Relaxed structures from a DFT study of these cases:
- Fe on Ga's site with added H near the interface of amorphous Al2O3 on amorphous InGaZnO4
- Fe on Ga's site near the interface of amorphous Al2O3 on amorphous InGaZnO4

They can include metastable forms and reference structures, such as a clean host or a free molecule. Learned potentials proposed many of the starting structures, and made any amorphous part.

A periodic cell (Al52FeGa19HIn20O158Zn20, net moment 4 μB), relaxed in HSE06:
271
Lattice="11 0 0 0 11 0 0 0 25.6374" pbc="T T T"
O 7.585 9.469 0.221
O 0.273 9.915 0.242
Ga 8.306 3.757 0.31
In 2.591 3.954 0.487
Zn 6.92 0.233 0.653
Zn 3.558 0.545 0.673
O 5.706 7.2 0.653
Ga 5.692 5.315 1.075
O 8.983 5.332 1.084
In 3.579 7.517 1.072
O 1.391 7.712 1.118
In 9.412 9.075 1.058
O 5.856 3.226 1.179
In 10.954 6.14 1.155
O 3.841 5.398 1.286
O 3.065 2.215 1.63
O 9.08 2.688 1.622
Zn 10.989 2.891 1.626
O 3.347 9.802 1.574
O 0.395 0.964 1.736
Zn 1.47 9.638 1.838
O 0.913 4.48 2.195
O 5.814 0.291 2.313
O 9.661 7.531 2.533
O 8.815 10.562 2.492
Ga 5.822 2.106 2.574
O 6.375 5.566 2.87
Zn 8.437 5.798 2.938
Ga 10.381 0.285 3.095
O 4.274 7.694 3.087
Ga 2.845 2.012 3.425
Zn 8.846 2.85 3.529
O 0.418 9.718 3.506
In 4.276 9.869 3.46
O 1.077 6.722 3.733
O 7.163 2.038 3.841
O 4.599 2.654 3.882
Zn 4.991 4.664 3.984
Ga 1.355 4.874 3.971
Ga 10.747 7.973 3.971
O 2.898 0.33 4.09
In 7.385 10.895 4.143
O 9.276 4.546 4.272
Zn 2.89 7.121 4.323
In 5.996 7.324 4.307
O 1.653 2.997 4.369
O 6.035 9.374 4.378
O 10.114 1.445 4.496
O 3.209 5.171 4.573
O 7.867 6.905 5.046
Zn 1.631 10.183 5.048
O 2.995 8.84 5.173
Ga 5.676 2.375 5.514
O 6.14 4.184 5.548
O 8.743 10.055 5.515
Zn 0.112 2.936 5.662
O 10.613 8.099 5.765
O 6.495 0.817 5.933
O 0.838 4.882 5.882
In 8.219 5.008 5.963
O 5.016 6.851 6.136
In 2.769 3.994 6.354
In 9.77 0.509 6.506
O 4.106 2.275 6.596
In 8.637 8.23 6.617
Zn 0.263 6.513 6.721
O 0.815 10.709 6.741
O 9.725 2.567 7.045
In 3.844 8.291 7.009
Zn 2.701 0.904 7.219
O 1.473 2.501 7.188
Zn 5.602 5.394 7.372
O 9.38 6.288 7.374
O 4.077 10.379 7.436
O 1.729 7.652 7.626
In 6.3 10.808 7.701
O 7.418 4.418 7.793
O 7.013 8.809 7.845
Ga 0.797 9.255 7.911
O 3.958 4.475 7.984
O 8.391 0.41 8.139
In 8.074 2.547 8.505
Ga 4.409 2.711 8.529
O 6.068 1.882 8.634
O 10.084 9.025 8.595
In 0.223 2.954 8.803
Zn 8.555 5.488 9.012
O 4.144 8.283 9.133
O 3.29 1.221 9.237
O 5.864 6.122 9.234
O 1.912 9.723 9.367
Ga 3.831 10.177 9.357
O 10.918 1.042 9.547
O 9.448 3.772 9.632
Zn 2.253 7.507 9.619
In 6.278 8.131 9.704
O 5.668 10.403 9.815
In 9.289 10.909 9.967
O 1.652 3.775 10.051
Ga 9.944 7.891 10.107
Zn 1.565 0.397 10.218
O 8.299 7.028 10.211
Ga 4.672 5.29 10.335
O 0.427 6.891 10.337
O 4.537 3.419 10.352
Zn 6.109 1.273 10.552
O 8.067 1.515 10.592
O 3.058 6.16 10.782
Ga 2.919 2.829 11.046
O 9.691 9.361 11.267
In 1.17 5.284 11.505
O 2.109 1.356 11.738
In 9.179 2.861 11.734
O 3.359 9.597 11.812
Fe 4.164 7.566 11.948
O 5.967 8.538 11.913
O 5.462 5.881 11.961
Zn 7.504 6.256 11.95
O 5.252 1.26 12.246
O 10.89 3.791 12.28
O 8.086 4.509 12.39
Zn 5.045 10.35 12.402
O 2.987 3.916 12.635
O 10.12 1.15 12.815
Ga 0.921 1.268 13.114
Ga 9.771 8.893 13.062
O 8.294 7.713 13.213
O 0.542 8.318 13.318
Ga 2.307 9.221 13.3
H 2.496 3.458 13.352
Zn 4.476 4.98 13.396
O 3.102 7.458 13.527
O 0.881 5.578 13.614
Ga 5.947 2.051 13.706
Ga 6.675 8.439 13.713
O 7.801 2.207 13.816
O 1.476 10.771 13.995
O 5.889 3.841 14.05
Al 0.079 4.075 14.064
Al 7.751 4.08 14.065
O 6.277 10.202 14.071
O 1.176 2.665 14.25
Al 0.801 7.027 14.521
O 9.483 9.92 14.545
In 9.271 1.029 14.784
O 9.46 3.959 14.824
O 7.453 5.595 15.046
O 3.164 9.315 15.12
O 5.776 7.642 15.22
O 4.131 5.754 15.283
Al 3.626 7.57 15.312
O 5.324 1.466 15.39
O 10.271 7.217 15.425
Al 1.965 10.452 15.715
Al 6.186 10.94 15.671
O 3.094 3.454 15.845
Al 5.823 5.753 15.845
O 1.978 6.833 15.794
Al 8.737 6.464 15.942
Al 9.889 8.928 15.951
Al 1.417 2.57 16.066
O 0.683 4.303 16.076
Al 2.457 5.103 16.085
O 7.827 0.321 16.23
O 2.236 1.043 16.319
O 10.54 1.934 16.308
Al 4.616 2.798 16.419
O 8.287 8.192 16.371
O 0.462 9.659 16.4
Al 9.829 3.607 16.638
O 5.745 4.148 16.782
O 5.572 9.757 16.807
Al 6.591 8.236 16.925
O 8.088 2.85 17.204
O 8.954 5.19 17.18
O 3.96 7.688 17.281
O 6.628 6.418 17.392
Al 7.299 4.381 17.596
O 2.727 10.187 17.684
Al 7.914 1.196 17.765
Al 4.2 9.329 17.823
O 4.297 1.968 17.932
O 2.529 5.24 17.858
Al 2.637 1.088 18.148
O 1.526 2.61 18.064
Al 0.971 9.599 18.121
Al 2.741 6.907 18.327
O 10.321 3.532 18.479
O 6.505 0.582 18.645
Al 1.164 4.342 18.638
O 1.386 7.968 18.593
O 9.353 0.858 18.738
Al 10.912 1.836 18.719
O 6.794 8.535 18.709
O 10.224 9.122 18.654
O 0.886 0.242 18.851
O 0.124 5.769 18.91
Al 7.223 6.815 19.144
Al 9.463 5.07 19.221
O 7.487 4.756 19.319
Al 10.701 7.462 19.313
O 8.955 6.846 19.365
Al 5.129 1.541 19.467
O 4.567 9.37 19.612
Al 9.492 10.354 19.673
Al 6.397 9.998 19.778
O 3.346 0.911 19.883
O 3.485 6.76 19.935
O 1.897 4.268 20.343
O 5.975 6.413 20.351
O 0.468 1.948 20.48
O 5.998 2.827 20.458
O 7.999 10.236 20.512
Al 0.991 0.222 20.742
Al 4.863 7.789 20.727
Al 6.174 4.648 20.781
O 5.572 0.378 20.87
O 9.792 4.708 20.948
O 2.078 9.779 20.858
Al 3.772 10.495 20.935
Al 2.973 5.503 21.05
O 0.117 7.491 21.035
O 10.444 10.431 21.109
O 6.216 8.813 21.436
Al 1.331 3.037 21.49
O 4.393 4.596 21.637
Al 6.606 1.681 21.814
Al 0.075 5.793 21.82
Al 1.677 8.189 21.781
O 3.634 8.258 22.001
Al 7.602 9.644 22.125
O 8.272 2.359 22.25
O 1.849 6.3 22.152
O 7.199 4.872 22.303
Al 8.881 4.214 22.392
O 1.018 0.488 22.549
O 2.713 2.474 22.507
O 0.469 4.007 22.648
O 3.878 10.95 22.75
Al 4.164 3.39 22.915
Al 10.617 10.262 22.884
O 6.994 0.122 23.001
O 9.063 9.09 22.983
O 5.624 2.415 23.127
O 9.794 5.95 23.088
Al 2.487 0.871 23.314
O 0.775 8.877 23.281
O 5.046 6.462 23.614
Al 4.156 7.923 23.631
Al 6.591 5.768 23.714
Al 5.359 10.844 23.724
Al 9.289 7.477 23.755
Al 8.71 1.738 23.866
O 10 0.542 24.185
O 9.324 3.553 24.2
O 7.594 7.171 24.191
O 5.374 9.14 24.239
Al 0.108 3.935 24.334
O 4.075 3.489 24.682
O 2.838 8.054 24.763
O 2.152 0.542 24.969
Al 5.725 2.655 25.021
Al 1.05 8.404 25.014
O 6.701 4.62 25.106
O 5.202 0.821 25.211
O 7.513 1.967 25.176
O 1.006 5.131 25.232
O 10.272 7.672 25.224
Al 6.562 8.223 25.189
O 0.577 2.572 25.34
Al 0.445 0.745 25.503

A periodic cell (Al52FeGa19HIn20O158Zn20, charge -2, net moment 4 μB), relaxed in HSE06:
271
Lattice="11 0 0 0 11 0 0 0 25.6374" pbc="T T T"
O 7.584 9.461 0.194
O 0.276 9.9 0.198
Ga 8.304 3.752 0.29
In 2.577 3.945 0.471
O 5.7 7.185 0.625
Zn 6.933 0.227 0.659
Zn 3.558 0.54 0.669
In 9.412 9.069 1.035
O 5.824 3.214 1.149
Ga 5.682 5.297 1.055
O 8.972 5.327 1.063
In 3.572 7.512 1.056
O 1.384 7.702 1.098
O 3.83 5.393 1.248
In 10.948 6.126 1.154
O 3.053 2.211 1.617
O 9.085 2.678 1.584
Zn 10.993 2.873 1.61
O 3.338 9.792 1.552
O 0.385 0.942 1.701
Zn 1.46 9.637 1.811
O 0.923 4.463 2.162
O 5.787 0.285 2.287
O 8.792 10.572 2.434
O 9.653 7.528 2.504
Ga 5.797 2.103 2.551
O 6.368 5.542 2.833
Zn 8.431 5.799 2.932
Ga 10.36 0.278 3.065
O 4.272 7.684 3.055
Ga 2.831 2.017 3.417
In 4.256 9.862 3.448
Zn 8.852 2.845 3.499
O 0.397 9.711 3.467
O 1.061 6.706 3.683
O 7.163 2.04 3.777
O 4.588 2.651 3.866
Ga 10.741 7.963 3.944
Zn 4.985 4.666 3.974
Ga 1.337 4.859 3.954
O 2.881 0.33 4.066
In 7.372 10.906 4.111
O 9.31 4.537 4.236
O 1.614 2.988 4.338
Zn 2.88 7.098 4.281
In 6.006 7.317 4.261
O 6.027 9.373 4.358
O 10.1 1.446 4.453
O 3.195 5.157 4.548
O 7.887 6.871 4.97
Zn 1.605 10.183 5.018
O 2.963 8.828 5.111
Ga 5.661 2.39 5.509
O 6.152 4.187 5.511
O 8.737 10.058 5.467
Zn 0.103 2.957 5.663
O 10.609 8.104 5.736
O 6.543 0.863 5.908
O 0.839 4.903 5.863
In 8.246 4.974 5.94
O 5.018 6.835 6.077
In 2.763 4.031 6.377
In 9.752 0.532 6.465
In 8.618 8.213 6.539
O 4.098 2.305 6.577
Zn 0.257 6.527 6.717
O 0.804 10.736 6.704
In 3.864 8.302 6.93
O 9.698 2.599 7.011
Zn 2.681 0.933 7.156
O 1.457 2.535 7.175
Zn 5.615 5.392 7.333
O 4.144 10.401 7.274
O 9.372 6.296 7.35
O 1.71 7.676 7.584
In 6.353 10.811 7.652
O 7.408 4.412 7.764
O 7.038 8.805 7.788
Ga 0.797 9.296 7.889
O 3.982 4.483 7.987
O 8.417 0.416 8.125
In 8.061 2.541 8.493
O 6.062 1.864 8.647
Ga 4.4 2.7 8.552
O 10.129 9.071 8.676
In 0.233 3 8.821
Zn 8.521 5.498 8.983
O 4.178 8.34 9.032
O 3.299 1.175 9.135
O 5.886 6.143 9.182
Ga 3.872 10.253 9.166
O 1.99 9.773 9.269
Zn 2.245 7.601 9.538
O 10.929 1.101 9.588
O 9.411 3.778 9.624
In 6.277 8.151 9.652
O 5.687 10.38 9.759
O 1.675 3.905 9.977
In 9.329 10.9 9.96
O 8.302 7.011 10.213
Ga 9.937 7.901 10.153
Zn 1.566 0.398 10.284
O 4.537 3.445 10.345
Ga 4.699 5.314 10.302
O 0.474 6.982 10.421
Zn 6.111 1.187 10.576
O 8.059 1.486 10.597
O 3.165 6.386 10.719
Ga 2.893 3.044 11.154
O 9.473 9.326 11.313
H 0.771 10.198 11.49
In 1.253 5.352 11.552
O 2.173 1.485 11.746
In 9.169 2.859 11.689
O 5.506 5.948 11.897
Zn 7.5 6.238 11.939
O 3.324 9.371 11.918
Fe 4.16 7.561 11.973
O 5.864 8.555 11.995
O 10.956 3.704 12.176
O 5.243 1.207 12.284
O 8.16 4.521 12.441
O 2.862 4.272 12.492
Zn 4.891 10.337 12.595
Ga 1.674 9.601 12.678
O 10.113 1.22 12.868
Ga 0.934 1.479 13.093
Ga 9.633 8.886 13.104
O 8.217 7.674 13.275
Zn 4.32 5.084 13.425
O 0.454 8.33 13.361
O 0.592 5.663 13.604
O 3.522 7.081 13.56
Ga 5.89 2.108 13.714
Ga 6.604 8.409 13.774
O 7.745 2.23 13.891
Al 10.982 4.071 13.91
O 1.5 10.915 13.948
O 5.832 3.917 13.995
Al 7.741 4.079 14.093
O 6.243 10.177 14.126
O 1.023 2.742 14.385
Al 0.703 7.05 14.594
O 9.455 9.926 14.593
In 9.278 1.064 14.818
O 9.486 3.936 14.866
O 7.462 5.558 15.109
O 3.189 9.229 15.171
Al 3.646 7.532 15.334
O 5.776 7.596 15.288
O 5.305 1.468 15.398
O 4.136 5.699 15.515
O 10.232 7.243 15.544
Al 1.998 10.403 15.591
O 1.976 6.765 15.725
Al 6.178 10.946 15.701
O 3.064 3.404 15.914
Al 5.829 5.691 15.896
Al 8.697 6.471 16.03
Al 9.853 8.96 16.041
Al 1.397 2.535 16.138
Al 2.505 5.075 16.165
O 7.821 0.321 16.25
O 2.212 0.975 16.321
O 10.521 1.896 16.413
O 8.238 8.204 16.412
O 0.49 9.647 16.358
Al 4.595 2.766 16.455
O 0.708 4.28 16.456
Al 9.858 3.597 16.69
O 5.769 4.074 16.817
O 5.579 9.761 16.845
Al 6.545 8.208 16.955
O 8.099 2.825 17.241
O 8.95 5.165 17.231
O 3.976 7.676 17.345
O 6.644 6.374 17.429
Al 7.307 4.339 17.634
Al 7.911 1.177 17.789
Al 4.193 9.326 17.827
O 2.734 10.183 17.779
O 2.588 5.248 17.928
O 4.288 1.91 17.952
O 1.53 2.528 18.127
Al 0.992 9.585 18.076
Al 2.628 1.034 18.16
Al 2.76 6.91 18.378
O 10.289 3.489 18.549
Al 1.113 4.332 18.484
O 1.376 7.952 18.579
O 10.192 9.085 18.564
O 6.501 0.56 18.668
Al 10.895 1.798 18.73
O 6.773 8.498 18.737
O 9.33 0.822 18.768
O 0.834 0.182 18.873
O 0.097 5.758 18.876
Al 9.462 5.046 19.233
Al 7.216 6.787 19.169
Al 10.695 7.437 19.283
O 7.476 4.728 19.355
O 8.943 6.83 19.392
Al 5.111 1.503 19.488
O 4.575 9.353 19.634
Al 9.5 10.303 19.652
Al 6.393 9.974 19.785
O 3.336 0.881 19.92
O 3.472 6.771 19.988
O 1.842 4.271 20.311
O 5.96 6.388 20.368
O 0.438 1.891 20.508
O 5.98 2.802 20.459
O 8.006 10.184 20.506
Al 0.976 0.176 20.743
Al 4.864 7.775 20.748
Al 6.158 4.621 20.782
O 5.582 0.351 20.89
O 2.067 9.74 20.86
Al 3.755 10.448 20.949
O 9.782 4.694 20.957
Al 2.941 5.464 21.031
O 0.125 7.457 21.006
O 10.44 10.355 21.1
Al 1.312 3.028 21.444
O 6.22 8.784 21.465
O 4.369 4.562 21.619
Al 6.6 1.661 21.808
Al 0.079 5.764 21.806
Al 1.676 8.156 21.77
O 3.636 8.279 22.01
Al 7.606 9.624 22.127
O 8.26 2.341 22.237
O 1.85 6.28 22.158
O 7.187 4.848 22.301
Al 8.869 4.195 22.388
O 2.688 2.448 22.48
O 1.008 0.422 22.557
O 0.473 3.99 22.634
O 3.873 10.937 22.754
Al 4.141 3.356 22.893
Al 10.611 10.218 22.88
O 7.006 0.107 23.006
O 9.06 9.066 22.988
O 5.609 2.391 23.114
O 9.798 5.931 23.084
Al 2.474 0.854 23.3
O 0.76 8.825 23.267
O 5.038 6.451 23.583
Al 4.155 7.916 23.628
Al 6.579 5.755 23.702
Al 5.359 10.833 23.718
Al 9.287 7.451 23.751
Al 8.694 1.713 23.852
O 9.985 0.523 24.168
O 9.315 3.537 24.177
O 7.588 7.153 24.177
O 5.37 9.13 24.236
Al 0.099 3.927 24.314
O 4.055 3.469 24.657
O 2.834 8.04 24.749
O 2.153 0.545 24.959
Al 5.71 2.638 25.006
Al 1.044 8.377 24.999
O 6.691 4.605 25.086
O 5.198 0.809 25.2
O 7.502 1.958 25.16
O 0.992 5.126 25.211
O 10.265 7.652 25.216
Al 6.563 8.212 25.176
O 0.567 2.561 25.312
Al 0.439 0.734 25.476
